Relaxed structures: P63/mmc Mg(0001) on R-3m RbDyS2(0001)

7 cells of Mg(0001) on 4 of RbDyS2(0001), with [41-50] along [1-210]; the film is strained by −2.8% and −2.8% in the plane and +1.4% along its normal. The learned potential PET-MAD placed the film on the substrate, for up to three pairs of terminations. DFT then relaxed up to 6 Å on each side of the interface, with the rest of the substrate held and the rest of the film rigid, and the same atoms of each slab alone.

The interface (Dy12Mg35Rb12S24), relaxed in r2SCAN+rVV10:
83
Lattice="-8.0826 0 0 4.0413 -6.9997 0 0 0 50.4" pbc="T T F"
Rb -2.047 -3.515 6.858
Rb -4.067 -0.015 6.858
S -4.039 -4.662 8.932
S -0.011 -4.671 8.907
S -6.06 -1.163 8.932
S -2.032 -1.171 8.907
Dy -2.044 -5.844 10.41
Dy 2.032 -5.827 10.369
Dy -4.064 -2.344 10.41
Dy 0.011 -2.327 10.369
S 0.011 -6.99 11.877
S -2.01 -3.49 11.877
S 2.004 -3.507 11.876
S -0.017 -0.007 11.876
Rb -4.041 -4.667 14.187
Rb 0 -4.667 14.187
Rb -6.062 -1.167 14.187
Rb -2.021 -1.167 14.187
S -2.021 -5.833 16.52
S 2.021 -5.833 16.52
S -4.041 -2.333 16.52
S 0 -2.333 16.52
Dy -2.021 -3.5 17.991
Dy 2.021 -3.5 17.991
Dy -4.041 0 17.991
Dy 0 0 17.991
S -4.041 -4.667 19.462
S 0 -4.667 19.462
S -6.062 -1.167 19.462
S -2.021 -1.167 19.462
Rb -2.021 -5.833 21.796
Rb 2.021 -5.833 21.796
Rb -4.041 -2.333 21.796
Rb 0 -2.333 21.796
S -4.028 -6.991 24.119
S -6.048 -3.491 24.118
S -2.033 -3.507 24.115
S -4.053 -0.007 24.115
Dy -4.06 -4.675 25.627
Dy 0.014 -4.656 25.585
Dy -6.08 -1.175 25.627
Dy -2.006 -1.157 25.586
S 2.009 -5.837 27.042
S -0.011 -2.338 27.042
S -2.015 -5.825 27.063
S -4.034 -2.325 27.065
Rb 0.008 -6.984 29.166
Rb -2.007 -3.491 29.167
Mg -6.435 -2.441 32.914
Mg -0.665 -0.445 32.924
Mg -1.819 -6.442 32.994
Mg 1.069 -5.443 32.99
Mg -4.128 -4.443 32.959
Mg -3.547 -1.451 33.024
Mg -1.235 -3.447 33.052
Mg 2.255 -4.139 35.649
Mg -3.521 -6.143 35.652
Mg -0.627 -5.15 35.68
Mg -2.942 -3.149 35.68
Mg -0.047 -2.139 35.656
Mg -5.252 -1.147 35.663
Mg -2.356 -0.146 35.663
Mg -1.807 -6.489 38.275
Mg 1.08 -5.489 38.275
Mg -4.116 -4.49 38.275
Mg -1.229 -3.49 38.275
Mg -6.425 -2.49 38.275
Mg -3.539 -1.49 38.275
Mg -0.652 -0.49 38.275
Mg -3.536 -6.156 40.901
Mg -0.649 -5.156 40.901
Mg 2.237 -4.156 40.901
Mg -2.959 -3.156 40.901
Mg -0.072 -2.156 40.901
Mg -5.268 -1.156 40.901
Mg -2.381 -0.157 40.901
Mg -1.806 -6.491 43.552
Mg 1.081 -5.491 43.552
Mg -4.115 -4.491 43.552
Mg -1.228 -3.491 43.552
Mg -6.424 -2.491 43.552
Mg -3.538 -1.491 43.552
Mg -0.651 -0.491 43.552

The strained slab of P63/mmc Mg(0001) alone (Mg35), relaxed in r2SCAN+rVV10:
35
Lattice="-8.0826 0 0 4.0413 -6.9997 0 0 0 24" pbc="T T F"
Mg -1.806 -6.452 6.731
Mg 1.08 -5.451 6.725
Mg -4.114 -4.451 6.733
Mg -1.228 -3.451 6.734
Mg -6.425 -2.452 6.731
Mg -3.54 -1.452 6.726
Mg -0.652 -0.451 6.734
Mg -3.536 -6.122 9.378
Mg -0.649 -5.123 9.378
Mg 2.237 -4.122 9.377
Mg -2.96 -3.12 9.378
Mg -0.073 -2.123 9.382
Mg -5.27 -1.122 9.377
Mg -2.382 -0.122 9.377
Mg -1.804 -6.455 11.997
Mg 1.083 -5.455 11.997
Mg -4.113 -4.456 11.997
Mg -1.226 -3.456 11.997
Mg -6.422 -2.456 11.997
Mg -3.536 -1.456 11.997
Mg -0.649 -0.456 11.997
Mg -3.533 -6.122 14.624
Mg -0.647 -5.122 14.624
Mg 2.24 -4.122 14.624
Mg -2.956 -3.122 14.624
Mg -0.069 -2.123 14.624
Mg -5.265 -1.123 14.624
Mg -2.378 -0.123 14.624
Mg -1.803 -6.457 17.275
Mg 1.084 -5.457 17.275
Mg -4.112 -4.457 17.275
Mg -1.225 -3.457 17.275
Mg -6.421 -2.457 17.275
Mg -3.535 -1.457 17.275
Mg -0.648 -0.457 17.275
